Relaxed structures from a DFT study of an O vacancy near the interface of SiO2 on the polar faces of 4H-SiC

They can include metastable forms and reference structures, such as a clean host or a free molecule. Learned potentials proposed many of the starting structures, and made any amorphous part.

A periodic cell (C91H8O62Si120, charge +1, net moment 1 μB), relaxed in r2SCAN:
281
Lattice="11.0972 0 0 -0.4268 11.089 0 -0.8096 0.6209 25.9901" pbc="T T T"
C 4.044 4.639 0.49
C 4.92 1.64 0.647
C 3.158 7.632 0.615
C 7.949 1.046 0.733
C 0.959 5.307 0.719
C 6.145 6.868 0.688
C 8.265 9.033 0.694
C 2.306 10.569 0.75
C 10.837 0.121 0.754
C 1.874 2.39 0.754
C 10.001 3.058 0.779
C 7.022 3.897 0.768
C 9.174 6.075 0.806
C 0.173 8.297 0.795
C 5.291 9.823 0.779
Si 3.614 2.906 1.225
Si 2.742 5.86 1.156
Si 6.585 2.183 1.34
Si 5.724 5.136 1.277
Si 7.842 7.327 1.339
Si 4.866 8.091 1.32
Si 1.886 8.827 1.33
Si 7.023 10.328 1.261
Si 1.447 0.669 1.369
Si 0.593 3.586 1.375
Si 8.727 4.325 1.38
Si -0.235 6.593 1.425
Si 9.972 9.508 1.365
Si 4.022 11.05 1.354
Si 9.622 1.373 1.488
C 2.744 5.853 3.121
C 6.589 2.163 3.232
C 3.613 2.91 3.159
C 5.721 5.121 3.187
C 7.869 7.329 3.228
C 4.872 8.082 3.21
C 1.899 8.816 3.224
C 7.028 10.322 3.189
C 4.028 11.047 3.237
C 1.461 0.68 3.254
C 9.596 1.4 3.327
C 0.611 3.62 3.259
C 8.729 4.367 3.258
C -0.227 6.582 3.283
C 9.993 9.532 3.253
Si 3.179 1.19 3.846
Si 5.304 3.398 3.832
Si 2.333 4.136 3.813
Si 7.432 5.605 3.845
Si 4.443 6.351 3.813
Si 1.491 7.084 3.841
Si 6.587 8.582 3.826
Si 6.165 0.442 3.852
Si 0.204 1.907 3.914
Si 8.293 2.644 3.884
Si 10.439 4.855 3.884
Si 9.576 7.815 3.877
Si 3.601 9.318 3.854
Si 0.614 10.037 3.868
Si 8.721 10.764 3.891
C 5.312 3.396 5.741
C 2.338 4.138 5.735
C 7.441 5.61 5.746
C 4.454 6.357 5.726
C 1.49 7.089 5.745
C 6.591 8.58 5.734
C 6.169 0.435 5.753
C 3.183 1.187 5.754
C 0.2 1.912 5.796
C 8.297 2.648 5.774
C 10.441 4.864 5.772
C 9.584 7.822 5.767
C 3.606 9.32 5.755
C 0.622 10.044 5.768
C 8.725 10.773 5.781
Si 1.484 0.682 6.395
Si 9.581 1.415 6.389
Si 6.585 2.157 6.376
Si 3.612 2.906 6.376
Si 0.635 3.642 6.383
Si 8.727 4.377 6.371
Si 5.73 5.124 6.355
Si 2.76 5.86 6.371
Si -0.219 6.594 6.367
Si 7.868 7.342 6.357
Si 4.883 8.084 6.358
Si 1.907 8.815 6.381
Si 10.013 9.548 6.389
Si 7.015 10.296 6.386
Si 4.037 11.043 6.382
C 7.872 7.351 8.247
C 1.489 0.687 8.291
C 9.585 1.419 8.276
C 6.588 2.154 8.272
C 3.618 2.902 8.282
C 0.64 3.644 8.277
C 8.734 4.38 8.26
C 5.732 5.128 8.253
C 2.76 5.862 8.274
C -0.214 6.6 8.255
C 4.888 8.089 8.26
C 1.91 8.819 8.281
C 10.02 9.556 8.28
C 7.017 10.304 8.284
C 4.041 11.044 8.288
Si 9.167 6.124 8.842
Si 7.879 0.94 8.914
Si 4.89 1.673 8.942
Si 1.918 2.416 8.918
Si 10.029 3.14 8.879
Si 7.01 3.882 8.852
Si 4.028 4.625 8.898
Si 1.056 5.368 8.906
Si 6.163 6.859 8.867
Si 3.191 7.588 8.907
Si 0.204 8.319 8.901
Si 8.305 9.077 8.885
Si 5.313 9.81 8.918
Si 2.343 10.544 8.918
Si -0.651 11.286 8.903
C 7.006 3.884 10.73
C 9.165 6.133 10.719
C 7.889 0.949 10.827
C 1.926 2.423 10.826
C 10.034 3.139 10.779
C 4.023 4.627 10.812
C 1.057 5.364 10.818
C 6.165 6.865 10.768
C 3.199 7.591 10.818
C 0.204 8.31 10.802
C 8.309 9.094 10.787
C 5.319 9.814 10.832
C 2.351 10.547 10.818
C -0.644 11.293 10.796
C 4.899 1.678 10.889
Si 8.728 4.393 11.226
Si 5.738 5.125 11.324
Si 7.884 7.364 11.322
Si 1.495 0.693 11.416
Si 9.604 1.424 11.449
Si 0.635 3.636 11.446
Si 2.762 5.874 11.449
Si -0.238 6.576 11.418
Si 1.911 8.823 11.425
Si 10.034 9.565 11.396
Si 7.024 10.316 11.445
Si 6.627 2.186 11.469
Si 3.613 2.919 11.511
Si 4.898 8.096 11.457
Si 4.044 11.028 11.512
C 8.702 4.419 13.055
C 5.749 5.133 13.224
C 7.889 7.369 13.245
C 1.511 0.692 13.274
C -0.265 6.529 13.34
C 1.896 8.822 13.3
C 10.039 9.558 13.268
C 7.033 10.322 13.338
C 9.625 1.427 13.39
C 6.669 2.213 13.407
C 0.62 3.617 13.356
C 2.776 5.889 13.356
C 4.915 8.094 13.4
C 3.621 2.951 13.496
Si 7.463 5.636 13.468
C 4.061 11.02 13.469
Si 10.324 4.754 13.925
Si 4.512 6.357 13.922
Si 1.437 7.108 13.919
Si 9.619 7.824 13.852
Si 0.64 10.064 13.896
Si 8.756 10.769 13.932
Si 6.222 0.484 14.033
Si 3.184 1.174 14.006
Si 0.254 1.879 13.986
Si 8.442 2.796 13.954
Si 5.394 3.443 13.979
Si 2.264 4.217 14.038
Si 6.636 8.598 13.963
Si 3.564 9.251 14.057
C 9.378 3.818 15.312
H 1.285 7.192 15.365
O 4.779 6.192 15.537
O 9.504 7.918 15.474
O 0.679 10.227 15.539
O 6.318 0.629 15.649
O 2.949 1.059 15.633
O 0.419 1.669 15.647
O 5.669 3.727 15.586
O 1.916 4.527 15.631
O 6.977 8.579 15.585
O 8.759 10.503 15.563
O 3.339 8.945 15.662
Si 8.477 9.001 16.142
Si 1.515 0.563 16.244
H 9.331 3.911 16.392
Si 5.173 4.959 16.53
H 10.13 1.696 16.964
Si 2.369 5.13 17.082
O 2.465 6.744 17.107
Si 3.088 8.251 17.13
Si 6.414 0.849 17.264
O 3.841 4.505 17.312
O 5.012 1.558 17.738
O 6.179 5.369 17.709
O 8.746 8.901 17.701
O 9.686 1.41 17.773
O 4.552 8.192 17.793
O 6.106 10.405 17.846
O 1.175 11.506 17.841
O 2.08 9.113 18.053
Si 8.271 1.993 18.288
O 1.476 4.569 18.302
O 8.404 3.643 18.419
O 8.854 6.362 18.585
Si 5.594 9.083 18.641
Si 8.379 7.887 18.912
Si 1.451 10.316 18.943
Si 4.544 2.242 19.139
O 6.776 8.062 19.063
O 2.965 2.568 19.189
Si 5.797 5.106 19.31
Si 8.575 4.959 19.383
O 5.384 3.558 19.471
Si 1.855 3.653 19.608
O 0.034 9.985 19.628
O 8.027 1.352 19.761
H 4.758 6.014 19.785
O 4.852 9.585 19.969
O 0.515 2.903 20.118
O 7.173 5.246 20.149
O 9.119 8.412 20.234
O 2.479 10.66 20.164
O 4.928 1.177 20.28
O 9.734 4.7 20.466
Si 4.031 10.775 20.666
O 2.397 4.588 20.844
Si 10.066 9.602 20.784
Si 8.606 1.069 21.239
Si -0.557 3.497 21.196
O 9.142 10.851 21.235
O 9.517 2.349 21.658
O 1.033 6.655 21.728
Si 1.601 5.187 22.136
O -0.23 8.999 22.056
O 7.317 0.887 22.216
O 4.474 10.668 22.219
O 0.333 4.171 22.396
Si 0.198 7.609 22.739
Si 5.587 11.498 23.073
O 9.964 6.779 23.189
O 2.475 5.421 23.484
O 5.201 1.551 23.842
O 1.158 7.892 24.019
O 8.807 4.469 24.098
O 4.139 3.702 24.232
O 9.748 2.046 24.304
O 5.031 6.007 24.283
O 3.933 8.217 24.26
O 6.676 8.235 24.274
O 2.356 10.125 24.321
O 8.686 10.391 24.324
O 6.125 10.627 24.31
O -0.02 11.252 24.325
O 2.604 1.601 24.367
Si 9.579 5.878 24.466
Si 3.647 5.167 24.584
Si 4.065 2.207 24.752
Si 5.305 7.52 24.806
Si 2.431 8.571 24.751
Si 7.303 9.667 24.829
Si 1.48 11.333 24.895
Si 9.612 11.64 24.876
Si 8.781 3.129 25.039
O 7.434 2.141 25.324
O -0.104 5.661 25.281
O 8.551 6.78 25.35
H 0.982 3.024 25.649
H 6.243 4.503 25.663
H -0.657 8.871 25.689
H 4.45 10.456 25.677

A periodic cell (C91H8O62Si120, charge +2), relaxed in r2SCAN:
281
Lattice="11.0972 0 0 -0.4268 11.089 0 -0.8096 0.6209 25.9901" pbc="T T T"
C 4.049 4.635 0.497
C 3.164 7.628 0.622
C 7.954 1.041 0.741
C 4.926 1.636 0.653
C 0.965 5.302 0.727
C 6.151 6.863 0.695
C 8.27 9.028 0.701
C 10.843 0.116 0.762
C 1.879 2.385 0.762
C 10.005 3.053 0.787
C 7.027 3.892 0.777
C 9.179 6.07 0.815
C 0.178 8.292 0.804
C 5.298 9.818 0.787
C 2.311 10.564 0.758
Si 3.62 2.901 1.228
Si 2.748 5.856 1.161
Si 6.59 2.178 1.345
Si 5.729 5.131 1.281
Si 7.847 7.322 1.344
Si 4.872 8.086 1.324
Si 1.892 8.822 1.335
Si 7.029 10.323 1.266
Si 1.452 0.664 1.373
Si 0.598 3.581 1.379
Si 8.732 4.32 1.386
Si -0.23 6.588 1.431
Si 9.977 9.503 1.37
Si 4.028 11.045 1.358
Si 9.627 1.368 1.493
C 2.749 5.848 3.131
C 6.595 2.158 3.241
C 3.618 2.905 3.167
C 5.727 5.116 3.196
C 7.874 7.323 3.237
C 4.878 8.076 3.22
C 1.905 8.81 3.233
C 7.034 10.316 3.199
C 4.035 11.041 3.245
C 1.466 0.674 3.262
C 9.601 1.395 3.337
C 0.616 3.615 3.267
C 8.734 4.362 3.269
C -0.222 6.576 3.293
C 9.998 9.527 3.262
Si 3.184 1.184 3.848
Si 5.31 3.393 3.837
Si 2.338 4.131 3.816
Si 4.449 6.345 3.818
Si 1.496 7.078 3.846
Si 6.593 8.575 3.832
Si 6.171 0.437 3.857
Si 0.21 1.902 3.917
Si 8.298 2.639 3.889
Si 10.444 4.85 3.889
Si 7.437 5.599 3.85
Si 9.581 7.809 3.882
Si 3.607 9.312 3.857
Si 0.619 10.032 3.87
Si 8.727 10.758 3.895
C 2.343 4.132 5.744
C 4.461 6.349 5.738
C 6.598 8.572 5.747
C 6.176 0.431 5.764
C 3.189 1.181 5.761
C 0.205 1.906 5.804
C 8.302 2.643 5.785
C 5.318 3.39 5.752
C 10.445 4.858 5.783
C 7.447 5.603 5.759
C 1.494 7.082 5.757
C 9.589 7.816 5.777
C 3.612 9.313 5.762
C 0.627 10.038 5.775
C 8.73 10.768 5.79
Si 1.49 0.676 6.394
Si 9.587 1.41 6.391
Si 6.591 2.154 6.382
Si 3.617 2.9 6.375
Si 0.639 3.635 6.386
Si 8.733 4.371 6.376
Si 5.737 5.116 6.362
Si 2.766 5.853 6.373
Si -0.217 6.587 6.373
Si 7.875 7.334 6.364
Si 4.889 8.078 6.361
Si 1.913 8.809 6.381
Si 10.018 9.542 6.388
Si 7.02 10.289 6.387
Si 4.042 11.037 6.382
C 1.494 0.68 8.295
C 9.591 1.415 8.288
C 6.594 2.153 8.292
C 3.623 2.896 8.287
C 0.643 3.637 8.29
C 8.741 4.372 8.278
C 5.742 5.118 8.274
C 2.766 5.856 8.283
C -0.214 6.592 8.274
C 7.88 7.34 8.267
C 4.894 8.082 8.269
C 1.916 8.812 8.287
C 10.024 9.55 8.285
C 7.023 10.296 8.291
C 4.046 11.037 8.293
Si 7.884 0.93 8.913
Si 4.891 1.666 8.938
Si 1.925 2.407 8.915
Si 10.033 3.134 8.886
Si 7.025 3.879 8.872
Si 4.033 4.618 8.899
Si 1.064 5.361 8.906
Si 9.17 6.107 8.861
Si 6.167 6.853 8.873
Si 3.196 7.582 8.908
Si 0.21 8.316 8.897
Si 8.31 9.07 8.886
Si 5.317 9.803 8.918
Si 2.348 10.537 8.917
Si -0.644 11.278 8.899
C 7.893 0.939 10.833
C 1.935 2.413 10.828
C 10.043 3.128 10.807
C 7.033 3.882 10.78
C 4.027 4.62 10.819
C 1.065 5.358 10.825
C 9.167 6.105 10.768
C 6.168 6.86 10.78
C 3.202 7.587 10.825
C 0.21 8.309 10.801
C 8.315 9.086 10.794
C 5.321 9.809 10.838
C 2.355 10.542 10.822
C -0.637 11.282 10.797
C 4.896 1.671 10.889
Si 8.759 4.363 11.286
Si 5.737 5.122 11.326
Si 7.884 7.362 11.325
Si 1.501 0.686 11.415
Si 9.612 1.402 11.434
Si 6.616 2.167 11.45
Si 0.655 3.626 11.432
Si -0.223 6.584 11.401
Si 1.916 8.821 11.426
Si 10.039 9.558 11.395
Si 7.024 10.306 11.447
Si 3.617 2.913 11.511
Si 2.769 5.872 11.451
Si 4.899 8.094 11.462
Si 4.044 11.02 11.513
C 8.679 4.436 13.213
C 5.724 5.132 13.229
C 1.508 0.693 13.275
C -0.251 6.561 13.325
C 7.887 7.388 13.254
C 1.897 8.829 13.303
C 10.042 9.555 13.268
C 7.029 10.321 13.342
C 9.633 1.406 13.388
C 6.63 2.193 13.386
C 0.637 3.607 13.352
C 2.773 5.891 13.363
C 4.913 8.095 13.409
C 3.619 2.947 13.506
Si 7.4 5.691 13.465
C 4.053 11.015 13.475
Si 10.453 4.823 13.846
Si 8.367 2.656 13.866
Si 4.499 6.366 13.935
Si 1.455 7.125 13.929
Si 9.616 7.837 13.862
Si 0.639 10.067 13.904
Si 8.754 10.745 13.939
Si 6.204 0.461 14.043
Si 3.179 1.169 14.018
Si 0.261 1.872 13.997
Si 5.379 3.443 13.989
Si 6.626 8.607 13.98
Si 2.281 4.22 14.053
Si 3.561 9.251 14.069
C 9.073 4.082 14.866
H 1.274 7.194 15.373
O 4.78 6.19 15.54
O 9.501 7.907 15.48
O 0.665 10.238 15.543
O 6.33 0.64 15.647
O 2.941 1.057 15.64
O 0.422 1.688 15.65
O 5.688 3.732 15.584
O 1.889 4.536 15.631
H 8.482 4.652 15.592
O 6.977 8.576 15.595
O 8.763 10.492 15.563
O 3.33 8.939 15.666
Si 8.478 8.997 16.159
Si 1.507 0.567 16.261
Si 5.168 4.956 16.537
H 10.175 1.801 17
Si 2.36 5.127 17.092
O 2.466 6.741 17.104
Si 3.086 8.25 17.144
Si 6.42 0.848 17.275
O 3.83 4.485 17.287
O 9.676 1.41 17.725
O 5.012 1.551 17.732
O 6.175 5.374 17.706
O 8.756 8.906 17.711
O 4.554 8.191 17.792
O 6.113 10.397 17.836
O 1.167 11.508 17.852
O 2.075 9.116 18.053
Si 8.28 2.012 18.273
O 8.421 3.662 18.343
O 1.474 4.561 18.308
O 8.865 6.368 18.563
Si 5.599 9.081 18.644
Si 8.385 7.885 18.921
Si 1.448 10.314 18.957
Si 4.55 2.236 19.138
O 6.78 8.056 19.056
O 2.974 2.57 19.184
Si 8.6 4.953 19.346
Si 5.815 5.099 19.316
O 5.397 3.552 19.452
Si 1.862 3.647 19.619
O 0.032 9.979 19.635
O 8.042 1.389 19.752
H 4.78 6.006 19.8
O 4.857 9.586 19.967
O 0.531 2.881 20.127
O 7.204 5.227 20.128
O 9.121 8.404 20.244
O 2.484 10.659 20.167
O 4.936 1.172 20.276
O 9.758 4.679 20.422
Si 4.036 10.773 20.672
O 2.401 4.592 20.845
Si 10.063 9.6 20.794
Si 8.607 1.078 21.235
Si -0.547 3.49 21.193
O 9.133 10.853 21.22
O 9.522 2.351 21.665
O 1.037 6.662 21.732
Si 1.603 5.193 22.139
O -0.235 9.002 22.068
O 7.315 0.89 22.205
O 4.479 10.667 22.222
O 0.333 4.178 22.39
Si 0.2 7.611 22.747
Si 5.594 11.498 23.076
O 9.969 6.776 23.196
O 2.478 5.42 23.487
O 5.207 1.549 23.846
O 1.16 7.892 24.028
O 8.811 4.466 24.107
O 4.141 3.699 24.237
O 9.753 2.042 24.311
O 5.037 6.002 24.291
O 3.938 8.212 24.267
O 6.681 8.231 24.282
O 2.365 10.122 24.329
O 8.694 10.385 24.33
O 6.135 10.626 24.31
O -0.014 11.247 24.332
O 2.609 1.598 24.375
Si 9.584 5.875 24.473
Si 3.651 5.164 24.587
Si 4.07 2.203 24.756
Si 5.31 7.516 24.811
Si 2.437 8.568 24.756
Si 7.309 9.663 24.832
Si 1.486 11.329 24.9
Si 9.618 11.636 24.881
Si 8.785 3.125 25.045
O 7.438 2.136 25.333
O -0.099 5.656 25.289
O 8.558 6.777 25.359
H 0.988 3.019 25.657
H 6.248 4.499 25.671
H -0.652 8.865 25.697
H 4.458 10.45 25.683

A periodic cell (C91H8O62Si120), relaxed in r2SCAN:
281
Lattice="11.0972 0 0 -0.4268 11.089 0 -0.8096 0.6209 25.9901" pbc="T T T"
C 4.057 4.633 0.495
C 4.933 1.633 0.649
C 3.17 7.627 0.619
C 7.961 1.041 0.736
C 0.972 5.301 0.723
C 6.158 6.862 0.692
C 8.277 9.027 0.698
C 10.851 0.115 0.758
C 1.887 2.383 0.758
C 10.014 3.052 0.781
C 7.034 3.891 0.771
C 9.186 6.069 0.81
C 0.186 8.292 0.798
C 5.304 9.817 0.782
C 2.318 10.563 0.754
Si 3.627 2.899 1.232
Si 2.755 5.854 1.164
Si 6.598 2.177 1.346
Si 5.737 5.13 1.285
Si 7.854 7.322 1.346
Si 4.878 8.086 1.327
Si 1.898 8.821 1.338
Si 7.035 10.322 1.268
Si 1.46 0.663 1.376
Si 0.607 3.58 1.381
Si 8.74 4.32 1.385
Si -0.223 6.588 1.431
Si 9.985 9.502 1.372
Si 4.035 11.044 1.362
Si 9.635 1.367 1.493
C 2.757 5.848 3.122
C 6.601 2.156 3.235
C 3.626 2.903 3.162
C 5.733 5.115 3.19
C 7.881 7.323 3.23
C 4.884 8.076 3.213
C 1.912 8.81 3.229
C 7.04 10.316 3.19
C 4.04 11.04 3.242
C 1.474 0.673 3.258
C 9.608 1.393 3.329
C 0.625 3.613 3.261
C 8.742 4.361 3.259
C -0.214 6.577 3.285
C 10.007 9.526 3.256
Si 5.316 3.392 3.841
Si 2.348 4.131 3.82
Si 4.456 6.346 3.821
Si 1.505 7.078 3.849
Si 6.598 8.576 3.834
Si 6.178 0.434 3.861
Si 3.191 1.184 3.857
Si 0.217 1.9 3.92
Si 8.306 2.638 3.889
Si 10.452 4.849 3.89
Si 7.444 5.599 3.851
Si 9.589 7.81 3.885
Si 3.614 9.312 3.864
Si 0.626 10.031 3.879
Si 8.733 10.756 3.897
C 5.324 3.39 5.744
C 2.355 4.134 5.734
C 7.453 5.605 5.745
C 4.466 6.352 5.728
C 1.506 7.083 5.748
C 6.601 8.574 5.737
C 6.181 0.426 5.756
C 3.196 1.181 5.762
C 0.213 1.905 5.796
C 8.309 2.64 5.772
C 10.455 4.858 5.77
C 9.596 7.816 5.77
C 3.619 9.313 5.761
C 0.633 10.038 5.776
C 8.735 10.763 5.78
Si 1.495 0.677 6.408
Si 9.591 1.404 6.39
Si 6.598 2.147 6.382
Si 3.625 2.902 6.39
Si 0.652 3.638 6.384
Si 8.74 4.371 6.374
Si 5.741 5.121 6.363
Si 2.775 5.854 6.384
Si -0.204 6.588 6.373
Si 7.877 7.337 6.365
Si 4.897 8.077 6.375
Si 1.92 8.809 6.394
Si 10.023 9.541 6.402
Si 7.027 10.287 6.399
Si 4.049 11.036 6.395
C 5.742 5.127 8.248
C 7.878 7.348 8.243
C 1.498 0.683 8.301
C 9.594 1.405 8.264
C 6.597 2.142 8.267
C 3.631 2.899 8.292
C 0.661 3.642 8.264
C 8.748 4.372 8.252
C 2.776 5.856 8.284
C -0.195 6.597 8.251
C 4.903 8.08 8.273
C 1.925 8.814 8.288
C 10.028 9.55 8.289
C 7.03 10.294 8.294
C 4.052 11.036 8.295
Si 7.01 3.875 8.844
Si 9.18 6.13 8.833
Si 7.891 0.932 8.924
Si 1.928 2.416 8.934
Si 10.056 3.121 8.857
Si 4.051 4.623 8.925
Si 1.07 5.361 8.916
Si 6.181 6.847 8.896
Si 3.206 7.581 8.925
Si 0.216 8.317 8.909
Si 8.313 9.062 8.913
Si 5.325 9.801 8.935
Si 2.353 10.539 8.932
Si -0.645 11.281 8.918
Si 4.899 1.666 8.951
C 10.07 3.112 10.719
C 7.005 3.87 10.695
C 9.183 6.139 10.682
C 7.898 0.941 10.836
C 1.93 2.428 10.842
C 4.058 4.627 10.835
C 1.072 5.36 10.826
C 6.186 6.849 10.794
C 3.213 7.586 10.832
C 0.217 8.315 10.801
C 8.316 9.066 10.81
C 5.33 9.805 10.846
C 2.358 10.546 10.829
C -0.644 11.292 10.812
C 4.901 1.67 10.885
Si 8.753 4.375 11.112
Si 1.497 0.695 11.43
Si 5.792 5.113 11.403
Si -0.235 6.579 11.407
Si 7.903 7.318 11.399
Si 1.921 8.819 11.436
Si 10.036 9.561 11.41
Si 9.607 1.442 11.464
Si 6.628 2.188 11.461
Si 3.623 2.92 11.519
Si 0.623 3.639 11.465
Si 2.784 5.862 11.465
Si 4.922 8.079 11.479
Si 7.042 10.301 11.462
Si 4.055 11.023 11.52
C 8.764 4.364 12.837
C 1.506 0.699 13.289
C 5.837 5.106 13.286
C -0.258 6.553 13.309
C 7.924 7.292 13.295
C 1.907 8.82 13.311
C 10.045 9.575 13.28
C 9.606 1.468 13.445
C 6.647 2.212 13.384
C 0.585 3.643 13.416
C 2.803 5.879 13.37
C 4.941 8.074 13.423
C 7.047 10.302 13.355
C 3.607 2.944 13.49
C 4.068 11.013 13.476
Si 7.659 5.461 13.814
Si 8.381 2.902 13.887
Si 10.221 4.814 13.864
Si 4.571 6.319 13.939
Si 1.446 7.095 13.913
Si 9.622 7.831 13.858
Si 0.644 10.065 13.905
Si 6.236 0.48 14.028
Si 3.187 1.174 14.008
Si 0.245 1.893 14.007
Si 5.377 3.44 13.983
Si 6.685 8.545 13.98
Si 8.759 10.788 13.952
Si 2.262 4.218 14.053
Si 3.585 9.236 14.061
C 8.746 4.429 15.163
H 1.284 7.168 15.36
O 9.565 7.947 15.489
O 6.324 0.63 15.65
O 2.956 1.066 15.64
O 5.564 3.657 15.618
O 4.785 6.177 15.572
O 7.01 8.57 15.613
O 0.689 10.234 15.552
O 8.77 10.514 15.584
O 0.42 1.679 15.672
O 1.974 4.51 15.662
O 3.347 8.947 15.671
Si 8.512 9.003 16.149
Si 1.522 0.571 16.25
H 8.73 4.47 16.249
Si 5.174 4.931 16.545
H 10.156 1.693 16.966
Si 2.385 5.137 17.107
O 2.455 6.753 17.128
Si 3.098 8.25 17.131
Si 6.43 0.853 17.258
O 3.859 4.546 17.401
O 6.217 5.32 17.708
O 8.775 8.91 17.715
O 9.711 1.417 17.778
O 5.032 1.558 17.759
O 4.562 8.19 17.797
O 6.119 10.412 17.856
O 1.188 11.512 17.851
O 2.101 9.118 18.065
Si 8.293 1.999 18.28
O 1.48 4.568 18.321
O 8.433 3.643 18.431
O 8.878 6.367 18.595
Si 5.608 9.083 18.636
Si 8.396 7.891 18.913
Si 1.466 10.32 18.946
O 6.792 8.064 19.062
Si 4.565 2.24 19.157
O 2.985 2.564 19.211
Si 5.822 5.091 19.307
Si 8.598 4.961 19.385
O 5.408 3.548 19.511
Si 1.871 3.65 19.617
O 0.051 9.985 19.638
O 8.045 1.356 19.758
H 4.791 6.013 19.774
O 4.866 9.577 19.971
O 0.535 2.895 20.137
O 7.196 5.245 20.153
O 9.128 8.412 20.245
O 2.492 10.659 20.175
O 4.943 1.17 20.299
O 9.755 4.704 20.475
Si 4.046 10.765 20.669
Si 10.078 9.602 20.786
O 2.411 4.585 20.858
Si 8.619 1.071 21.234
Si -0.543 3.496 21.202
O 9.156 10.852 21.24
O 9.527 2.35 21.665
O 1.045 6.653 21.737
Si 1.612 5.184 22.145
O -0.221 8.999 22.064
O 7.33 0.884 22.215
O 4.491 10.653 22.224
O 0.343 4.17 22.409
Si 0.208 7.608 22.744
Si 5.601 11.493 23.072
O 9.974 6.777 23.195
O 2.486 5.42 23.493
O 5.212 1.545 23.84
O 1.167 7.89 24.025
O 8.82 4.463 24.102
O 4.149 3.696 24.235
O 9.762 2.041 24.309
O 5.044 6.002 24.288
O 3.943 8.209 24.264
O 6.685 8.232 24.278
O 2.368 10.119 24.326
O 8.699 10.385 24.328
O 6.141 10.627 24.312
O -0.007 11.247 24.329
O 2.617 1.594 24.37
Si 9.591 5.873 24.47
Si 3.659 5.162 24.591
Si 4.078 2.2 24.756
Si 5.315 7.515 24.812
Si 2.442 8.566 24.758
Si 7.315 9.663 24.834
Si 1.493 11.327 24.901
Si 9.626 11.635 24.882
Si 8.794 3.124 25.044
O 7.445 2.137 25.327
O -0.092 5.658 25.284
O 8.561 6.774 25.352
H 0.996 3.016 25.653
H 6.255 4.497 25.666
H -0.643 8.866 25.692
H 4.462 10.452 25.68
